Relaxed point defects in AsV3Ag4Hg4O16 (C2)

Each is one defect in a periodic cell, named by the atoms that it adds and removes. Nearby atoms may have rearranged, and its site needn't be the most stable one. Unless it was free, the lattice is the bulk crystal's, which may come from another functional.

One Ag vacancy (Ag7As2Hg8O32V6, charge -1), relaxed in r2SCAN:
55
Lattice="5.4597 5.0807 6.7409 -5.4597 5.0807 -6.7409 -6.3533 5.0807 6.7541" pbc="T T T"
O -4.911 4.929 -4.257
Hg -5.641 7.287 -3.392
O -3.659 7.362 -2.86
Hg -2.83 2.924 -1.652
V -2.813 6.321 -1.705
Hg -8.714 8.013 -1.607
O -6.741 7.823 -0.982
O -0.887 2.708 -0.936
O -3.871 5.377 -0.778
O -1.932 7.461 -0.666
As -5.837 8.969 -0.053
As -0.028 3.878 -0.006
Ag -5.926 5.427 -0.013
Ag 0.095 0.285 0.191
O -2.051 10.408 0.801
O -1.023 4.853 0.944
O -5.003 7.804 0.922
O -6.773 10.015 0.856
Hg -3.067 7.953 1.643
Ag -3.1 4.699 1.652
V -3.068 11.391 1.726
O -5.125 4.841 2.418
O -1.171 7.766 2.4
O 1.799 5.323 2.577
O -4.1 10.375 2.599
O -2.162 2.294 2.818
O -8.089 7.379 2.845
Ag -6.248 10.419 3.177
Ag -0.244 5.412 3.359
Hg -6.131 7.314 3.385
V -0.307 8.929 3.429
O -4.178 7.429 3.959
O -2.289 5.299 4.137
O -8.113 10.349 4.277
O 0.699 7.866 4.423
O -1.343 9.828 4.43
O -5.165 12.895 4.382
V -3.311 6.311 5.037
Ag 2.742 4.739 5.095
Ag -3.387 9.814 5.07
O 0.641 4.775 5.672
O -5.424 9.969 5.8
O -4.379 5.319 5.865
O -2.43 7.386 6.126
Hg -6.343 12.385 6.734
Hg -0.463 7.24 6.764
O 1.497 7.419 7.417
O -4.402 12.5 7.381
O -2.492 10.433 7.563
O -5.475 7.843 7.703
Hg -3.508 8.055 8.375
V -3.522 11.434 8.467
O -1.587 7.824 9.105
V -0.64 8.915 10.119
O -1.613 9.923 11.07

One Hg vacancy (Ag8As2Hg7O32V6, charge -2), loosely relaxed in r2SCAN:
55
Lattice="5.4597 5.0807 6.7409 -5.4597 5.0807 -6.7409 -6.3533 5.0807 6.7541" pbc="T T T"
O -4.736 4.87 -4.22
Hg -5.558 7.381 -3.576
O -3.713 7.49 -2.69
V -2.841 6.328 -1.747
Hg -2.921 2.908 -1.637
Hg -8.642 7.968 -1.635
O -0.946 2.778 -1.066
O -6.665 7.824 -1.037
O -3.887 5.324 -0.845
O -1.917 7.358 -0.646
As -0.036 3.81 0.01
Ag -5.892 5.418 0.012
As -5.852 8.967 -0.03
O -2.063 10.399 0.774
O -1.049 4.852 0.894
O -6.9 9.935 0.864
O -5.038 7.819 0.979
Ag -3.08 4.72 1.648
Hg -3.072 7.976 1.63
Ag -9.028 9.839 1.669
V -3.072 11.382 1.718
O -1.147 7.82 2.332
O -5.059 4.833 2.457
O 1.772 5.36 2.602
O -4.082 10.369 2.63
O -2.134 2.299 2.75
O -8.098 7.408 2.808
Ag -0.245 5.419 3.366
Hg -6.151 7.254 3.407
V -0.295 8.932 3.414
Ag -6.153 10.541 3.355
O -4.185 7.356 3.95
O -8.231 10.398 4.043
O -2.245 5.287 4.189
O -1.342 9.906 4.306
O 0.591 7.837 4.479
O -5.118 12.882 4.489
Ag 2.66 4.69 4.951
V -3.28 6.318 5.068
Ag -3.312 9.756 5.238
O 0.643 4.876 5.835
O -5.43 9.925 5.818
O -4.272 5.33 6.023
O -2.397 7.478 6.009
Ag -6.352 5.485 6.749
Hg -6.31 12.301 6.724
Hg -0.56 7.333 6.929
O 1.463 7.41 7.449
O -4.384 12.532 7.426
O -2.457 10.46 7.537
O -5.567 7.748 7.679
V -3.513 11.391 8.465
O -1.425 7.779 9.164
V -0.597 8.875 10.133
O -1.632 9.887 11.068

One Hg vacancy (Ag8As2Hg7O32V6, charge -1, atomic moments summing to 1 μB), loosely relaxed in r2SCAN:
55
Lattice="5.4597 5.0807 6.7409 -5.4597 5.0807 -6.7409 -6.3533 5.0807 6.7541" pbc="T T T"
O -4.77 4.953 -4.162
Hg -5.519 7.393 -3.605
O -3.724 7.598 -2.6
V -2.832 6.325 -1.824
Hg -2.934 2.913 -1.662
Hg -8.607 7.968 -1.651
O -0.957 2.878 -1.102
O -6.628 7.834 -1.077
O -3.872 5.263 -0.965
O -1.855 7.204 -0.673
Ag -5.856 5.44 -0.03
As -5.871 8.95 0
As -0.067 3.819 0.062
O -2.089 10.429 0.661
O -6.949 9.843 0.936
O -5.025 7.772 0.953
O -1.072 4.767 1.053
Ag -3.164 4.716 1.624
Hg -3.076 7.973 1.611
Ag -9.102 9.864 1.659
V -3.071 11.38 1.672
O -1.146 7.897 2.276
O -5.138 4.874 2.446
O 1.805 5.334 2.578
O -4.085 10.35 2.572
O -2.109 2.21 2.742
O -8.058 7.352 2.845
Ag -6.137 10.581 3.332
Ag -0.184 5.432 3.408
Hg -6.11 7.233 3.424
V -0.302 8.933 3.425
O -8.288 10.464 3.819
O -4.154 7.371 3.992
O -2.201 5.321 4.217
O 0.607 7.758 4.386
O -1.35 9.801 4.416
O -5.081 12.895 4.483
Ag 2.587 4.687 4.957
V -3.258 6.32 5.105
Ag -3.38 9.745 5.242
O 0.612 4.943 5.936
O -5.468 10 5.927
O -4.251 5.299 6.044
O -2.397 7.453 6.088
Ag -6.346 5.495 6.717
Hg -6.253 12.315 6.732
Hg -0.526 7.35 6.91
O 1.472 7.483 7.465
O -2.448 10.513 7.478
O -4.359 12.617 7.493
O -5.581 7.696 7.641
V -3.488 11.404 8.463
O -1.406 7.745 9.191
V -0.61 8.865 10.153
O -1.679 9.804 11.127

One V vacancy (Ag8As2Hg8O32V5, charge -5), loosely relaxed in r2SCAN:
55
Lattice="5.4597 5.0807 6.7409 -5.4597 5.0807 -6.7409 -6.3533 5.0807 6.7541" pbc="T T T"
O -4.793 4.817 -4.282
O -3.762 7.352 -2.809
V -2.877 6.249 -1.834
O -6.47 7.996 -1.228
Hg -8.606 7.514 -1.069
O -3.85 5.26 -0.86
O -1.126 2.568 -0.823
O -1.974 7.351 -0.767
Ag -5.826 5.308 -0.147
As -0.196 3.783 -0.049
As -5.765 8.937 0.014
Ag 0.088 0.443 0.114
O -1.124 4.889 0.85
O -6.888 9.844 0.875
O -1.989 10.341 0.903
O -5.069 7.688 1.007
Hg -3.111 7.795 1.639
Ag -3.087 4.687 1.661
Ag -9.017 9.3 1.746
V -3.071 11.354 1.724
O -1.19 7.699 2.302
O -5.022 4.896 2.475
O -4.14 10.327 2.562
O -2.22 2.29 2.799
O -7.963 7.475 2.821
Hg -0.173 2.359 3.099
Ag -6.241 10.602 3.211
V -0.399 8.916 3.343
O 1.773 5.398 3.432
Ag -0.287 5.357 3.538
Hg -6.103 7.354 3.51
O -8.283 10.334 3.944
O -4.14 7.386 4.093
O -1.513 9.919 4.084
O -2.289 5.275 4.159
O -4.865 12.79 4.275
Hg 2.502 7.517 4.569
O 0.385 7.965 4.584
Ag -3.582 9.697 4.915
V -3.252 6.256 5.152
Ag 2.921 4.606 5.253
O -5.724 9.811 5.565
O -4.228 5.265 6.099
O -2.344 7.33 6.14
O 0.874 4.88 6.16
Hg -6.379 12.411 6.64
O -2.425 10.498 6.751
Hg -0.464 7.384 6.965
O 1.574 7.407 7.386
O -4.542 12.528 7.399
O -5.504 7.989 7.708
Hg -3.505 10.436 8.473
O -1.418 7.88 9.168
V -0.426 8.836 10.179
O -1.355 9.74 11.305

One V vacancy (Ag8As2Hg8O32V5, charge -4, atomic moments summing to 0.9 μB), loosely relaxed in r2SCAN:
55
Lattice="5.4597 5.0807 6.7409 -5.4597 5.0807 -6.7409 -6.3533 5.0807 6.7541" pbc="T T T"
O -4.816 4.802 -4.281
Hg -5.615 7.345 -3.645
O -3.753 7.35 -2.795
V -2.868 6.256 -1.808
O -6.483 7.975 -1.253
Hg -8.623 7.634 -1.069
O -1.1 2.606 -0.798
O -3.844 5.275 -0.83
O -1.969 7.383 -0.756
Ag -5.836 5.321 -0.112
As -0.155 3.798 0.001
As -5.75 8.915 -0.023
Ag 0.063 0.438 0.106
O -6.851 9.843 0.842
O -2.039 10.276 0.823
O -1.075 4.885 0.941
O -5.045 7.672 0.964
Hg -3.099 7.764 1.649
Ag -3.087 4.665 1.681
Ag -8.995 9.323 1.744
V -3.073 11.307 1.696
O -1.179 7.658 2.331
O -5.058 4.893 2.449
O -4.131 10.302 2.576
O -2.186 2.24 2.738
O -7.97 7.494 2.846
Ag -6.233 10.586 3.223
O 1.793 5.39 3.437
V -0.4 8.89 3.357
Ag -0.286 5.378 3.488
Hg -6.1 7.381 3.507
O -8.269 10.327 3.986
O -4.14 7.423 4.096
O -1.534 9.871 4.103
O -2.299 5.285 4.156
O -4.898 12.834 4.295
Hg 2.541 7.671 4.614
O 0.417 7.949 4.589
Ag -3.572 9.705 4.962
V -3.265 6.267 5.146
Ag 2.865 4.581 5.168
O -5.687 9.854 5.628
O 0.866 4.858 6.059
O -4.253 5.272 6.081
O -2.353 7.333 6.141
O -2.449 10.508 6.735
Hg -6.372 12.434 6.653
Hg -0.473 7.333 6.944
O 1.546 7.371 7.396
O -4.529 12.545 7.411
O -5.464 7.979 7.73
Hg -3.488 10.465 8.473
O -1.421 7.853 9.164
V -0.468 8.841 10.162
O -1.453 9.762 11.255

One As vacancy (Ag8AsHg8O32V6, charge -5), loosely relaxed in r2SCAN:
55
Lattice="5.4597 5.0807 6.7409 -5.4597 5.0807 -6.7409 -6.3533 5.0807 6.7541" pbc="T T T"
O -4.736 4.885 -4.455
O -7.915 7.236 -3.734
O -4.059 7.558 -2.59
Hg -2.872 2.79 -1.791
V -3.074 6.381 -1.776
Hg -8.789 7.896 -1.385
O -1.029 2.731 -1.053
O -6.72 7.865 -1.006
O -3.991 5.235 -0.878
O -2.07 7.261 -0.71
Hg -0.003 4.865 0
Ag -5.904 5.445 0.001
As -5.905 8.988 0.007
O -6.965 10.019 0.82
O -2.109 10.485 0.807
O -5.103 7.853 1.017
Hg -3.037 7.889 1.41
Ag -9.044 9.692 1.579
O -1.13 4.791 1.686
V -3.207 11.414 1.704
Ag -3.181 4.859 1.82
O -1.172 7.92 2.278
O -4.321 10.353 2.368
O -5.161 4.892 2.497
O -7.757 7.57 2.59
Hg -0.374 2.651 2.764
O 2.168 5.472 2.916
Ag -6.379 10.627 3.231
V -0.237 8.976 3.256
Ag 0.038 5.523 3.528
O -3.903 7.255 3.763
O -8.5 10.572 3.838
Hg -5.994 7.741 3.991
O 0.648 7.815 4.282
O -1.186 9.961 4.257
O -2.038 5.286 4.367
O -5.177 12.984 4.446
Ag -3.172 9.952 4.922
V -3.147 6.337 5.052
O -5.225 9.855 5.072
Ag 2.711 4.603 5.18
O 0.624 4.921 5.925
O -4.24 5.399 5.951
O -2.369 7.555 6.087
Hg -0.445 7.477 6.75
Ag -6.35 5.905 6.75
O 1.478 7.562 7.417
O -4.295 12.325 7.462
O -2.354 10.321 7.626
O -5.337 7.814 7.813
Hg -3.493 7.88 8.547
V -3.276 11.458 8.526
O -1.55 7.845 9.2
V -0.652 8.984 10.233
O -1.595 9.975 11.22

One As vacancy (Ag8AsHg8O32V6, charge -4, atomic moments summing to 1 μB), loosely relaxed in r2SCAN:
55
Lattice="5.4597 5.0807 6.7409 -5.4597 5.0807 -6.7409 -6.3533 5.0807 6.7541" pbc="T T T"
O -4.727 4.891 -4.394
O -7.892 7.247 -3.73
O -4.01 7.528 -2.597
Hg -2.876 2.775 -1.784
V -3.023 6.376 -1.746
Hg -8.786 7.958 -1.407
O -1.024 2.71 -1.057
O -6.735 7.894 -0.988
O -3.948 5.242 -0.835
O -2.05 7.291 -0.695
Hg -0.006 4.811 -0.006
Ag -5.897 5.477 0.004
As -5.906 9.021 0.011
O -2.13 10.495 0.819
O -6.953 10.039 0.86
O -5.081 7.879 0.997
Hg -3.034 7.956 1.426
Ag -9.051 9.702 1.588
O -1.094 4.783 1.709
V -3.214 11.438 1.717
Ag -3.16 4.828 1.78
O -1.175 7.925 2.295
O -4.359 10.399 2.383
O -5.15 4.876 2.471
O -7.803 7.537 2.605
Hg -0.333 2.534 2.788
O 2.073 5.455 2.855
V -0.245 8.971 3.29
Ag -6.349 10.624 3.26
Ag 0.007 5.519 3.5
O -3.923 7.264 3.755
O -8.409 10.547 3.897
Hg -6.027 7.615 3.967
O -2.007 5.321 4.348
O 0.634 7.794 4.308
O -1.199 9.952 4.291
O -5.177 12.993 4.441
Ag -3.2 9.927 4.95
V -3.141 6.357 5.036
O -5.268 9.858 5.039
Ag 2.704 4.623 5.169
O 0.604 4.956 5.9
O -4.223 5.409 5.934
O -2.37 7.579 6.063
Ag -6.352 5.875 6.748
Hg -0.443 7.512 6.748
O 1.482 7.595 7.443
O -4.301 12.358 7.441
O -2.383 10.328 7.593
O -5.339 7.794 7.813
Hg -3.485 7.858 8.536
V -3.321 11.453 8.497
O -1.536 7.809 9.179
V -0.65 8.974 10.204
O -1.614 9.977 11.161

One interstitial O atom (Ag8As2Hg8O33V6, charge -2), loosely relaxed in r2SCAN:
57
Lattice="5.4597 5.0807 6.7409 -5.4597 5.0807 -6.7409 -6.3533 5.0807 6.7541" pbc="T T T"
O -4.629 4.819 -4.494
Hg -5.748 7.453 -3.396
O -3.768 7.355 -2.904
V -2.885 6.31 -1.783
Hg -2.911 2.921 -1.71
Hg -8.698 8.108 -1.649
O -6.78 7.739 -0.872
O -3.895 5.329 -0.839
O -2.009 7.455 -0.756
Ag -6.019 5.49 -0.06
Hg -0.084 7.3 -0.078
O -4.332 9.634 -0.101
As -5.967 9.051 0.05
O -1.089 4.881 0.704
O -1.844 10.714 0.793
O -5.242 7.59 1.046
O -6.818 9.65 1.422
Ag -3.216 4.828 1.494
Hg -3.27 7.984 1.591
Ag -8.945 9.819 1.612
O -1.29 8.066 2.2
O -5.36 4.809 2.283
O 1.488 5.231 2.342
O -2.228 2.569 2.72
O -3.821 10.434 2.714
O -8.327 7.183 2.796
Hg -6.277 7.277 3.195
V -0.236 9.007 3.217
Ag -5.992 10.439 3.446
O -2.574 5.675 3.534
Ag 0.013 5.316 3.856
O -8.208 10.375 4.11
O -4.449 7.509 4.171
O 0.636 7.838 4.244
O -1.075 10.105 4.198
O -5.17 12.944 4.273
V -3.285 6.401 4.865
Ag -3.175 9.862 5.012
Ag 2.659 4.753 5.174
O -7.257 7.845 5.602
O -1.147 5.212 5.66
O -5.355 9.967 5.724
O -4.162 5.265 5.822
O -2.417 7.64 5.851
Ag -6.222 5.449 6.6
Hg -0.505 7.328 6.644
As -6.401 8.972 6.6
O -4.489 12.532 7.301
O 1.422 7.469 7.397
O -2.685 10.328 7.455
O -5.563 7.799 7.567
Hg -3.589 7.91 8.22
V -3.727 11.321 8.349
V 2.438 6.433 8.423
O -1.696 7.723 9.027
V -0.772 8.857 10.025
O -1.778 9.832 10.99

One interstitial Ag atom (Ag9As2Hg8O32V6, charge +1), relaxed in r2SCAN:
57
Lattice="5.4597 5.0807 6.7409 -5.4597 5.0807 -6.7409 -6.3533 5.0807 6.7541" pbc="T T T"
O -4.706 4.84 -4.33
Hg -5.669 7.305 -3.395
O -3.693 7.426 -2.881
V -2.823 6.292 -1.829
Hg -2.794 2.831 -1.732
Hg -8.734 8.008 -1.568
O -3.948 5.288 -1.028
O -6.725 7.934 -0.953
O -1.963 7.339 -0.709
Ag -6.111 5.566 -0.453
As -5.915 8.95 0.173
O -1.263 4.76 0.452
O -1.962 10.503 0.867
Ag -3.998 4.818 1.069
O -5.056 7.737 1.057
O -6.921 9.906 1.113
Hg -3.075 7.982 1.662
Ag -9.027 9.788 1.695
V -3.049 11.434 1.754
O -1.116 7.767 2.236
O 1.765 5.212 2.31
Ag -1.671 5.001 2.457
O -4.05 10.348 2.579
O -8.046 7.231 2.785
O -2.199 2.337 2.899
O -5.041 4.91 2.884
V -0.222 8.865 3.299
Hg -6.054 7.203 3.381
Ag -6.084 10.473 3.398
Ag 0.499 5.414 4.003
O -4.075 7.398 4.031
O -8.176 10.363 4.024
O -1.295 9.833 4.175
O 0.702 7.81 4.391
O -5.188 12.726 4.447
O -1.987 5.394 4.452
Ag -3.324 9.763 4.956
V -3.204 6.363 5.159
Ag 2.742 4.578 5.434
O -7.156 7.677 5.601
O -5.36 9.894 5.743
O -4.212 5.32 6.017
O 0.663 4.908 6.184
O -2.411 7.491 6.268
As -6.377 8.862 6.591
Hg -6.354 12.293 6.714
Ag -6.254 5.424 6.826
Hg -0.448 7.336 6.866
O -2.524 10.496 7.332
O 1.535 7.468 7.413
O -4.423 12.6 7.416
O -5.577 7.824 7.7
V -3.515 11.4 8.346
Hg -3.565 8.069 8.399
O -1.588 7.98 9.113
V -0.661 8.862 10.307
O -1.645 9.746 11.352

One interstitial Hg atom (Ag8As2Hg9O32V6, charge +2), loosely relaxed in r2SCAN:
57
Lattice="5.4597 5.0807 6.7409 -5.4597 5.0807 -6.7409 -6.3533 5.0807 6.7541" pbc="T T T"
O -4.713 4.734 -4.323
Hg -5.626 7.213 -3.383
O -3.641 7.393 -2.928
V -2.791 6.3 -1.827
Hg -2.837 2.857 -1.698
Hg -8.749 7.997 -1.641
O -3.925 5.286 -1.039
O -6.737 7.908 -0.979
O -1.954 7.363 -0.697
Ag -6.126 5.583 -0.437
Ag 0.032 0.408 0.136
As -5.959 8.97 0.121
O -1.179 4.874 0.529
Ag -3.994 4.841 1.026
O -6.953 9.991 1.006
O -1.979 10.45 0.963
O -5.111 7.813 1.083
Hg -3.133 8.04 1.683
Ag -9.019 9.823 1.715
V -3.045 11.471 1.797
O 1.566 5.319 2.129
O -1.196 7.71 2.29
Hg -1.591 5.068 2.521
O -4.056 10.448 2.678
O -8.152 7.258 2.814
O -2.138 2.41 2.869
O -4.926 4.931 2.867
V -0.257 8.817 3.333
Hg -6.155 7.228 3.384
Ag -6.104 10.519 3.355
Ag 0.801 5.208 4.03
O -4.169 7.417 4.017
O -8.134 10.363 4.049
O -1.282 9.856 4.19
O -2.181 5.238 4.45
O 0.658 7.757 4.42
O -5.251 12.804 4.447
Ag -3.307 9.802 4.989
V -3.3 6.408 5.146
Ag 2.913 4.585 5.601
O -7.205 7.743 5.688
O -5.362 9.932 5.722
O 0.641 4.906 6.115
O -4.318 5.509 6.112
O -2.396 7.539 6.125
As -6.336 8.908 6.612
Hg -6.336 12.426 6.699
Hg -0.446 7.286 6.808
O -4.379 12.708 7.328
O 1.537 7.456 7.434
O -2.551 10.541 7.364
O -5.548 7.879 7.729
V -3.579 11.473 8.31
Hg -3.521 8.119 8.356
O -1.528 8.027 8.982
V -0.639 8.926 10.209
O -1.67 9.87 11.141

One interstitial Hg atom (Ag8As2Hg9O32V6, charge +1, atomic moments summing to 0.8 μB), loosely relaxed in r2SCAN:
57
Lattice="5.4597 5.0807 6.7409 -5.4597 5.0807 -6.7409 -6.3533 5.0807 6.7541" pbc="T T T"
O -4.686 4.896 -4.243
Hg -5.659 7.307 -3.383
O -3.652 7.493 -2.908
Hg -2.798 2.833 -1.76
V -2.85 6.311 -1.844
Hg -8.709 8.072 -1.655
O -4.045 5.363 -1.09
O -6.686 7.886 -0.969
O -1.976 7.315 -0.686
Ag -6.053 5.524 -0.262
Ag -0.012 0.367 0.122
As -5.916 8.941 0.141
O -1.399 4.719 0.292
O 0.703 2.835 0.972
O -6.928 9.934 1.036
O -1.985 10.455 0.979
Ag -3.697 4.729 1.064
O -5.072 7.764 1.091
Hg -3.082 8.02 1.702
Ag -9.032 9.836 1.676
V -3.083 11.45 1.793
O 1.602 5.353 2.17
O -1.085 7.845 2.231
Hg -1.418 5.23 2.532
O -4.109 10.406 2.631
O -5.068 4.889 2.697
O -8.106 7.237 2.771
O -2.211 2.369 2.901
Hg -6.074 7.158 3.327
V -0.223 8.922 3.362
Ag -6.155 10.496 3.359
O -4.063 7.336 3.968
O -8.224 10.352 4.012
Ag 0.789 5.314 4.087
O -1.308 9.889 4.22
O 0.669 7.827 4.441
O -5.217 12.813 4.424
O -2.129 5.279 4.665
Ag -3.323 9.813 4.997
V -3.277 6.414 5.241
O -7.139 7.642 5.532
Ag 2.892 4.53 5.574
O -5.388 9.911 5.715
O 0.714 4.885 6.191
O -4.357 5.524 6.165
O -2.436 7.608 6.24
As -6.424 8.866 6.529
Hg -6.329 12.347 6.657
Hg -0.468 7.348 6.847
O -2.547 10.514 7.342
O -4.365 12.707 7.298
O 1.534 7.435 7.39
V -3.558 11.477 8.284
Hg -3.605 8.138 8.361
O -1.617 7.96 9.053
V -0.678 8.895 10.204
O -1.664 9.85 11.184

One interstitial V atom (Ag8As2Hg8O32V7, charge +5), loosely relaxed in r2SCAN:
57
Lattice="5.4597 5.0807 6.7409 -5.4597 5.0807 -6.7409 -6.3533 5.0807 6.7541" pbc="T T T"
O -4.549 4.598 -4.239
Hg -5.709 7.127 -3.354
O -3.754 6.935 -2.701
Hg -8.8 8.069 -1.779
Hg -2.912 2.782 -1.584
V -2.768 6.117 -1.396
O -6.885 7.857 -0.998
O -0.878 2.631 -0.866
O -2.011 7.478 -0.594
O -3.744 5.223 -0.373
Ag -5.893 5.598 -0.176
As -5.987 9.025 -0.098
Ag -0.097 0.324 0.004
Hg -0.054 7.487 0.045
As -0.119 3.754 0.136
O -6.987 10.148 0.723
O -2.109 10.449 0.775
O -0.93 4.885 1.05
O -5.17 7.938 0.962
Ag -8.997 9.798 1.549
Hg -3.168 8.092 1.597
Ag -3.017 4.819 1.886
O -1.231 7.867 2.323
O -4.246 10.581 2.523
O -2.128 2.443 2.7
O -5.031 5.112 2.663
O -8.123 7.288 2.79
Ag -0.133 5.356 3.343
Hg -6.151 7.373 3.349
V -0.225 8.813 3.401
Ag -6.2 10.506 3.432
O -4.216 7.582 3.987
O -1.125 9.931 4.348
O -2.227 5.622 4.373
Ag -3.337 9.859 4.428
O -5.298 12.929 4.371
O 0.556 7.628 4.508
O -7.961 10.19 4.618
Ag 2.613 4.732 5.132
V -3.463 6.458 5.114
O 0.503 4.866 5.663
O -4.495 5.371 5.876
O -5.091 9.704 6.064
O -2.853 7.741 6.388
Hg -0.5 7.121 6.651
O -2.595 10.498 7.029
V -3.758 9.062 7.105
O 1.536 7.552 7.362
O -4.447 12.58 7.476
O -5.231 7.935 7.734
V -3.442 11.48 8.294
V 2.369 6.446 8.391
O -1.424 8.201 8.641
O -4.293 10.064 8.793
Hg -3.084 7.36 9.499
V -0.618 9.044 10.054
O -1.831 9.835 10.917

One interstitial As atom (Ag8As3Hg8O32V6, charge +3), loosely relaxed in r2SCAN:
57
Lattice="5.4597 5.0807 6.7409 -5.4597 5.0807 -6.7409 -6.3533 5.0807 6.7541" pbc="T T T"
O -4.735 4.818 -4.19
Hg -5.723 7.392 -3.465
O -3.782 7.419 -2.746
V -2.695 6.376 -1.774
Hg -2.874 2.878 -1.442
O -6.88 7.674 -0.977
Ag -5.522 5.765 -0.949
O -3.413 5.158 -0.787
O -1.883 7.452 -0.672
As -6.055 8.794 0.05
Hg 0.005 7.105 0.169
Ag 0.22 0.358 0.34
O -2.027 10.564 0.68
O -5.093 7.669 0.928
O -0.824 4.763 1.116
O -7.03 9.721 1.056
Ag -3.047 4.722 1.596
Hg -3.115 7.981 1.56
Ag -9.08 9.807 1.786
O -1.178 7.793 2.269
O -5.264 5.106 2.512
O -4.047 10.295 2.474
O -2.257 2.358 2.789
O 1.924 5.345 2.799
O -8.194 7.558 3.07
Ag -5.964 10.685 3.313
Ag -0.23 5.379 3.401
V -0.299 8.819 3.392
Hg -6.159 7.738 3.452
O -2.428 5.432 3.838
O -4.128 7.641 3.927
O -7.987 10.69 3.928
O -1.399 9.768 4.293
O 0.609 7.741 4.44
O -5.406 12.773 4.545
V -3.471 6.284 4.816
Ag -3.371 9.75 5.026
Hg -3.387 12.698 5.108
O -4.844 5.176 5.201
Ag 2.454 4.716 5.301
O 0.314 4.752 5.804
O -7.121 7.857 5.802
O -5.256 9.972 5.977
O -2.64 6.925 6.187
Hg -0.555 6.89 6.555
As -6.232 8.895 6.843
O 1.346 7.413 7.384
O -4.354 12.435 7.566
O -5.342 7.706 7.753
As -0.767 9.522 7.895
O -2.206 10.557 7.853
V 2.369 6.353 8.388
Hg -3.443 7.962 8.631
V -3.464 11.495 8.718
O -1.39 8.292 9.057
V -0.446 9.286 10.775
O -1.927 9.785 11.244

One interstitial As atom (Ag8As3Hg8O32V6, charge +2, atomic moments summing to 0.9 μB), loosely relaxed in r2SCAN:
57
Lattice="5.4597 5.0807 6.7409 -5.4597 5.0807 -6.7409 -6.3533 5.0807 6.7541" pbc="T T T"
O -4.732 4.827 -4.196
Hg -5.722 7.388 -3.464
O -3.779 7.413 -2.749
V -2.7 6.364 -1.776
Hg -8.839 7.708 -1.621
Hg -2.885 2.866 -1.442
O -0.784 2.805 -0.954
Ag -5.542 5.765 -0.958
O -6.869 7.7 -0.983
O -3.436 5.16 -0.79
O -1.876 7.445 -0.69
As 0.085 3.83 0.109
Hg 0.038 7.145 0.101
As -6.035 8.8 0.053
Ag 0.227 0.32 0.29
O -1.997 10.547 0.714
O -5.075 7.663 0.911
O -0.875 4.777 1.12
O -7.009 9.716 1.066
Ag -3.077 4.741 1.64
Hg -3.105 7.964 1.566
Ag -9.072 9.814 1.773
O -1.159 7.788 2.245
O -5.278 5.128 2.454
O -4.027 10.272 2.484
O -2.247 2.352 2.777
O 1.917 5.333 2.764
O -8.185 7.549 3.074
Ag -0.213 5.385 3.394
V -0.294 8.816 3.374
Ag -5.945 10.645 3.362
Hg -6.148 7.66 3.47
O -2.378 5.404 3.891
O -4.121 7.599 3.926
O -7.994 10.661 3.936
O -1.4 9.753 4.276
O 0.605 7.739 4.43
O -5.337 12.728 4.503
V -3.46 6.247 4.848
Ag -3.389 9.745 5.01
O -4.77 5.147 5.241
Ag 2.451 4.74 5.281
O 0.336 4.767 5.82
O -5.249 9.977 6.039
O -2.664 6.913 6.25
Hg -0.571 6.903 6.564
O 1.358 7.377 7.371
O -4.36 12.476 7.604
O -5.399 7.707 7.774
O -2.217 10.58 7.813
As -0.785 9.518 7.882
V 2.379 6.336 8.393
Hg -3.478 7.955 8.591
V -3.462 11.499 8.711
O -1.447 8.316 9.05
V -0.524 9.273 10.749
O -1.929 9.968 11.286

O in place of one Ag atom (Ag7As2Hg8O33V6, charge +1), loosely relaxed in r2SCAN:
56
Lattice="5.4597 5.0807 6.7409 -5.4597 5.0807 -6.7409 -6.3533 5.0807 6.7541" pbc="T T T"
O -4.627 4.88 -4.017
Hg -5.534 7.247 -3.454
O -3.667 7.591 -2.686
Hg -2.832 2.998 -1.66
V -2.802 6.357 -1.736
Hg -8.732 7.999 -1.649
O -6.71 7.952 -1.124
O -0.86 2.906 -1.009
O -3.836 5.273 -0.894
O -1.931 7.314 -0.581
Ag -5.852 5.455 -0.01
As -0.001 3.943 0.061
Hg 0.02 7.587 0.051
As -5.913 8.924 0.059
O -2.17 10.143 0.352
O -0.8 10.154 0.426
O -5.06 7.677 0.911
O -1.042 4.787 1.097
O -6.938 9.794 1.073
Ag -3.152 4.705 1.611
Ag -9.129 9.892 1.57
V -2.999 11.3 1.574
Hg -3.129 7.845 1.699
O -5.135 4.848 2.436
O -1.196 7.942 2.4
O -4.042 10.371 2.498
O -2.009 2.029 2.633
O 1.837 5.303 2.572
O -8.103 7.396 2.874
Ag -0.156 5.458 3.331
Ag -6.036 10.469 3.431
Hg -6.162 7.245 3.487
V -0.24 8.911 3.513
O -2.205 5.379 3.947
O -4.211 7.386 4.032
O -8.155 10.533 3.993
O 0.693 7.702 4.432
O -5.215 12.887 4.387
O -1.225 9.833 4.542
Ag 2.493 4.744 4.942
V -3.196 6.293 4.996
Ag -3.328 9.8 5.157
O -4.047 5.209 5.959
O -2.303 7.411 6.019
O -5.376 10.102 5.951
O 0.62 4.958 6.078
Hg -0.371 7.251 6.73
O 1.586 7.46 7.469
O -2.464 10.569 7.489
O -4.377 12.665 7.492
O -5.442 7.878 7.73
Hg -3.466 8.011 8.303
V -3.514 11.472 8.465
O -1.515 7.783 8.93
V -0.689 8.872 10.056
O -1.852 9.773 10.871
